Relaxed structures from a DFT study of TiH(N(CH3)2)2Cl adsorbed on Al-terminated γ-TiAl(110)

They can include metastable forms and reference structures, such as a clean host or a free molecule. Learned potentials proposed many of the starting structures, and made any amorphous part.

A slab (Al48C4ClH13N2Ti37), relaxed in rev-vdW-DF2 with the first 48 atoms held:
105
Lattice="12.1905 0 0 -4.0635 11.2331 0 0 0 25" pbc="T T F"
Al 0 1.404 6
Al 4.064 1.404 6
Al 8.127 1.404 6
Al 0 4.212 6
Al 4.064 4.212 6
Al 8.127 4.212 6
Al 0 7.021 6
Al 4.064 7.021 6
Al 8.127 7.021 6
Al 0 9.829 6
Al 4.064 9.829 6
Al 8.127 9.829 6
Ti 2.032 0 7.404
Ti 6.095 0 7.404
Ti 10.159 0 7.404
Ti 2.032 2.808 7.404
Ti 6.095 2.808 7.404
Ti 10.159 2.808 7.404
Ti -2.032 5.617 7.404
Ti 2.032 5.617 7.404
Ti 6.095 5.617 7.404
Ti -2.032 8.425 7.404
Ti 2.032 8.425 7.404
Ti 6.095 8.425 7.404
Al 0 1.404 8.808
Al 4.064 1.404 8.808
Al 8.127 1.404 8.808
Al 0 4.212 8.808
Al 4.064 4.212 8.808
Al 8.127 4.212 8.808
Al 0 7.021 8.808
Al 4.064 7.021 8.808
Al 8.127 7.021 8.808
Al 0 9.829 8.808
Al 4.064 9.829 8.808
Al 8.127 9.829 8.808
Ti 2.032 0 10.212
Ti 6.095 0 10.212
Ti 10.159 0 10.212
Ti 2.032 2.808 10.212
Ti 6.095 2.808 10.212
Ti 10.159 2.808 10.212
Ti -2.032 5.617 10.212
Ti 2.032 5.617 10.212
Ti 6.095 5.617 10.212
Ti -2.032 8.425 10.212
Ti 2.032 8.425 10.212
Ti 6.095 8.425 10.212
Al 0.002 1.398 11.648
Al 4.063 1.403 11.633
Al 8.122 1.397 11.644
Al 0 4.205 11.619
Al 4.065 4.218 11.623
Al 8.122 4.198 11.631
Al 0.001 7.015 11.615
Al 4.065 7.037 11.644
Al 8.126 7.023 11.622
Al -0.003 9.839 11.639
Al 8.139 9.841 11.641
Al 4.059 9.819 11.652
Ti 2.044 5.617 13.029
Ti 6.104 5.626 13.029
Ti 10.136 5.602 13.009
Ti -2.019 8.427 12.996
Ti 2.066 0.029 13.125
Ti 2.026 2.8 13.053
Ti 6.069 2.793 13.06
Ti 10.172 2.782 13.059
Ti 1.966 8.437 13.081
Ti 6.153 8.451 13.084
Ti 2.029 11.222 13.072
Ti 6.073 11.221 13.071
Al -0.015 4.231 14.307
Al 4.075 4.246 14.331
Al 8.123 4.196 14.348
Al -0.015 6.973 14.31
Al 4.066 7.043 14.347
Al 8.146 7.008 14.343
Al 8.123 1.398 14.391
Al 4.049 9.814 14.388
Al 4.108 1.438 14.474
Al 8.177 9.815 14.465
Al -0.057 1.432 14.556
Al -0.037 9.773 14.575
Ti 2.009 0.053 15.881
H -3.372 10.007 16.075
H -2.043 8.243 16.395
N 0.305 1.279 16.508
N -0.58 9.795 16.492
H 1.319 3.156 16.623
Cl 3.549 1.687 16.822
H 6.979 10.96 16.765
H 1.209 10.886 16.915
C -1.227 8.587 17.042
H -0.493 7.76 17.136
C 0.57 2.573 17.173
H -0.364 3.164 17.239
C 11.419 0.618 17.282
H 10.571 1.314 17.42
C 0.589 10.093 17.351
H 1.214 9.185 17.451
H -1.631 8.785 18.052
H 0.947 2.418 18.201
H 11.779 0.319 18.284
H 0.276 10.411 18.361

A slab (Al48C4ClH13N2Ti37), relaxed in rev-vdW-DF2 with the first 48 atoms held:
105
Lattice="12.1905 0 0 -4.0635 11.2331 0 0 0 25" pbc="T T F"
Al 0 1.404 6
Al 4.064 1.404 6
Al 8.127 1.404 6
Al 0 4.212 6
Al 4.064 4.212 6
Al 8.127 4.212 6
Al 0 7.021 6
Al 4.064 7.021 6
Al 8.127 7.021 6
Al 0 9.829 6
Al 4.064 9.829 6
Al 8.127 9.829 6
Ti 2.032 0 7.404
Ti 6.095 0 7.404
Ti 10.159 0 7.404
Ti 2.032 2.808 7.404
Ti 6.095 2.808 7.404
Ti 10.159 2.808 7.404
Ti -2.032 5.617 7.404
Ti 2.032 5.617 7.404
Ti 6.095 5.617 7.404
Ti -2.032 8.425 7.404
Ti 2.032 8.425 7.404
Ti 6.095 8.425 7.404
Al 0 1.404 8.808
Al 4.064 1.404 8.808
Al 8.127 1.404 8.808
Al 0 4.212 8.808
Al 4.064 4.212 8.808
Al 8.127 4.212 8.808
Al 0 7.021 8.808
Al 4.064 7.021 8.808
Al 8.127 7.021 8.808
Al 0 9.829 8.808
Al 4.064 9.829 8.808
Al 8.127 9.829 8.808
Ti 2.032 0 10.212
Ti 6.095 0 10.212
Ti 10.159 0 10.212
Ti 2.032 2.808 10.212
Ti 6.095 2.808 10.212
Ti 10.159 2.808 10.212
Ti -2.032 5.617 10.212
Ti 2.032 5.617 10.212
Ti 6.095 5.617 10.212
Ti -2.032 8.425 10.212
Ti 2.032 8.425 10.212
Ti 6.095 8.425 10.212
Al -0.008 1.385 11.628
Al 4.07 1.416 11.619
Al 8.13 1.399 11.621
Al -0.004 4.2 11.626
Al 4.064 4.22 11.634
Al 8.129 4.216 11.632
Al 0 7.018 11.626
Al 4.064 7.022 11.629
Al 8.128 7.032 11.629
Al 0.007 9.82 11.623
Al 4.059 9.828 11.643
Al 8.124 9.835 11.669
Ti 2.109 -0.001 13.035
Ti 6.069 0.003 13.015
Ti 2.033 2.796 13.039
Ti 6.098 2.826 13.035
Ti 10.152 2.781 13.031
Ti -2.013 5.609 13.03
Ti 2.001 5.601 13.03
Ti 6.106 5.638 13.05
Ti 2.033 8.42 13.05
Ti -2.004 8.435 13.057
Ti 6.073 8.441 13.095
Ti 6.053 11.196 13.174
Al 0.029 1.395 14.3
Al 8.081 1.431 14.315
Al 4.057 4.219 14.346
Al 4.026 6.99 14.327
Al 8.155 7.017 14.317
Al 4.082 1.419 14.354
Al -0.006 4.189 14.354
Al 8.133 4.218 14.352
Al 0.003 7.014 14.36
Al 0.02 9.826 14.383
H 5.802 9.796 14.455
Al 3.809 9.822 14.61
Al 8.316 9.829 14.557
Ti 6.089 11.054 15.964
N 7.889 10.028 16.493
N 4.259 10.076 16.525
H 0.919 0.584 16.714
H 7.199 0.657 16.715
H 7.078 8.071 16.714
H 5.038 8.11 16.783
C 7.734 8.771 17.25
C -3.317 10.86 17.227
C 3.297 10.942 17.249
C 4.406 8.835 17.312
H -2.347 10.331 17.283
H 2.319 10.432 17.331
Cl 10.184 1.552 17.416
H 8.717 8.281 17.375
H 3.416 8.367 17.468
H -3.672 11.075 18.248
H 4.845 9.041 18.305
H 7.317 8.958 18.256
H 3.669 11.175 18.26

A slab (Al48C4ClH13N2Ti37), relaxed in rev-vdW-DF2 with the first 48 atoms held:
105
Lattice="12.1905 0 0 -4.0635 11.2331 0 0 0 25" pbc="T T F"
Al 0 1.404 6
Al 4.064 1.404 6
Al 8.127 1.404 6
Al 0 4.212 6
Al 4.064 4.212 6
Al 8.127 4.212 6
Al 0 7.021 6
Al 4.064 7.021 6
Al 8.127 7.021 6
Al 0 9.829 6
Al 4.064 9.829 6
Al 8.127 9.829 6
Ti 2.032 0 7.404
Ti 6.095 0 7.404
Ti 10.159 0 7.404
Ti 2.032 2.808 7.404
Ti 6.095 2.808 7.404
Ti 10.159 2.808 7.404
Ti -2.032 5.617 7.404
Ti 2.032 5.617 7.404
Ti 6.095 5.617 7.404
Ti -2.032 8.425 7.404
Ti 2.032 8.425 7.404
Ti 6.095 8.425 7.404
Al 0 1.404 8.808
Al 4.064 1.404 8.808
Al 8.127 1.404 8.808
Al 0 4.212 8.808
Al 4.064 4.212 8.808
Al 8.127 4.212 8.808
Al 0 7.021 8.808
Al 4.064 7.021 8.808
Al 8.127 7.021 8.808
Al 0 9.829 8.808
Al 4.064 9.829 8.808
Al 8.127 9.829 8.808
Ti 2.032 0 10.212
Ti 6.095 0 10.212
Ti 10.159 0 10.212
Ti 2.032 2.808 10.212
Ti 6.095 2.808 10.212
Ti 10.159 2.808 10.212
Ti -2.032 5.617 10.212
Ti 2.032 5.617 10.212
Ti 6.095 5.617 10.212
Ti -2.032 8.425 10.212
Ti 2.032 8.425 10.212
Ti 6.095 8.425 10.212
Al -0.004 1.387 11.622
Al 4.068 1.423 11.618
Al 8.126 1.394 11.62
Al -0.001 4.199 11.619
Al 4.07 4.222 11.64
Al 8.121 4.22 11.63
Al 0 7.013 11.617
Al 4.075 7.031 11.644
Al 8.117 7.037 11.64
Al 0.003 9.822 11.615
Al 4.065 9.818 11.667
Al 8.123 9.821 11.672
Ti 2.101 0.006 13.018
Ti 6.041 0.009 13.01
Ti 2.02 2.794 13.043
Ti 6.112 2.819 13.047
Ti 10.154 2.786 13.003
Ti -2.009 5.599 13.015
Ti 1.994 5.595 13.029
Ti -1.994 8.422 13.04
Ti 1.999 8.412 13.042
Ti 6.109 5.647 13.061
Ti 6.082 11.208 13.116
Ti 6.09 8.494 13.31
Al -0.005 1.387 14.311
Al 8.125 1.4 14.315
Al 4.059 4.209 14.349
Al 3.994 6.965 14.328
Al 8.201 6.975 14.33
Al 4.072 1.422 14.357
Al -0.015 4.177 14.357
Al 8.145 4.201 14.355
Al -0.006 7.004 14.361
Al 0.006 9.829 14.382
Al 3.856 9.797 14.541
Al 8.326 9.798 14.535
H 6.072 8.928 15.108
Ti 6.091 10.715 15.872
N 4.182 9.969 16.481
N 7.996 9.96 16.477
H 0.958 0.557 16.649
H 7.181 0.582 16.649
H 4.922 7.989 16.769
H 7.221 7.993 16.763
C -3.255 10.847 17.193
C 3.248 10.867 17.191
C 4.299 8.735 17.282
C 7.866 8.723 17.273
H -2.269 10.354 17.287
H 2.254 10.389 17.275
Cl 10.16 1.237 17.353
H 8.858 8.261 17.432
H 3.3 8.294 17.456
H -3.637 11.089 18.198
H 3.625 11.1 18.2
H 4.747 8.949 18.27
H 7.434 8.941 18.267

A slab (Al48C4ClH13N2Ti37, net moment 0.2 μB), relaxed in rev-vdW-DF2 with the first 48 atoms held:
105
Lattice="12.1905 0 0 -4.0635 11.2331 0 0 0 25" pbc="T T F"
Al 0 1.404 6
Al 4.064 1.404 6
Al 8.127 1.404 6
Al 0 4.212 6
Al 4.064 4.212 6
Al 8.127 4.212 6
Al 0 7.021 6
Al 4.064 7.021 6
Al 8.127 7.021 6
Al 0 9.829 6
Al 4.064 9.829 6
Al 8.127 9.829 6
Ti 2.032 0 7.404
Ti 6.095 0 7.404
Ti 10.159 0 7.404
Ti 2.032 2.808 7.404
Ti 6.095 2.808 7.404
Ti 10.159 2.808 7.404
Ti -2.032 5.617 7.404
Ti 2.032 5.617 7.404
Ti 6.095 5.617 7.404
Ti -2.032 8.425 7.404
Ti 2.032 8.425 7.404
Ti 6.095 8.425 7.404
Al 0 1.404 8.808
Al 4.064 1.404 8.808
Al 8.127 1.404 8.808
Al 0 4.212 8.808
Al 4.064 4.212 8.808
Al 8.127 4.212 8.808
Al 0 7.021 8.808
Al 4.064 7.021 8.808
Al 8.127 7.021 8.808
Al 0 9.829 8.808
Al 4.064 9.829 8.808
Al 8.127 9.829 8.808
Ti 2.032 0 10.212
Ti 6.095 0 10.212
Ti 10.159 0 10.212
Ti 2.032 2.808 10.212
Ti 6.095 2.808 10.212
Ti 10.159 2.808 10.212
Ti -2.032 5.617 10.212
Ti 2.032 5.617 10.212
Ti 6.095 5.617 10.212
Ti -2.032 8.425 10.212
Ti 2.032 8.425 10.212
Ti 6.095 8.425 10.212
Al -0.01 1.393 11.62
Al 8.138 1.392 11.631
Al -0.02 4.211 11.616
Al 8.152 4.215 11.623
Al -0.003 7.032 11.62
Al 4.056 6.996 11.634
Al 8.137 7.025 11.627
Al 4.057 9.822 11.632
Al 8.127 9.827 11.62
Al 0.006 9.85 11.629
Al 4.063 1.431 11.673
Al 4.056 4.204 11.651
Ti 10.175 2.806 13.035
Ti -2 5.631 13.04
Ti 1.958 5.585 13.048
Ti 6.166 5.593 13.04
Ti 2.047 8.407 13.034
Ti 6.08 8.392 13.03
Ti -2.03 8.46 13.025
Ti 6.097 11.213 13.036
Ti 2.04 0.039 13.072
Ti 6.096 0.032 13.079
Ti 1.908 2.805 13.136
Ti 6.212 2.808 13.062
Al 4.152 4.21 14.315
Al 4.065 6.967 14.332
Al 8.152 7.026 14.346
Al -0.028 7.073 14.327
Al 0.011 9.835 14.325
Al 8.106 9.794 14.317
Al 8.169 1.39 14.387
H 1.665 4.17 14.388
Al 8.192 4.222 14.382
Al 4.068 9.81 14.358
Al -0.125 1.332 14.458
Al 4.134 1.462 14.568
Al -0.225 4.275 14.638
Ti 1.892 2.681 15.812
H 2.144 5.418 16.438
N 3.659 1.665 16.512
N 0.443 4.125 16.5
H -1.14 10.907 16.687
Cl 0.487 1.001 16.828
H 4.663 3.527 16.822
H 10.834 3.102 16.987
C 1.275 5.197 17.079
C 3.558 0.381 17.237
H 0.705 6.142 17.181
C 4.524 2.552 17.316
C -0.676 3.848 17.421
H 0.5 11.169 17.365
H 5.528 2.107 17.455
H -1.248 4.776 17.606
H 1.631 4.911 18.087
H 3.115 0.527 18.238
H 4.088 2.725 18.318
H -0.313 3.462 18.389
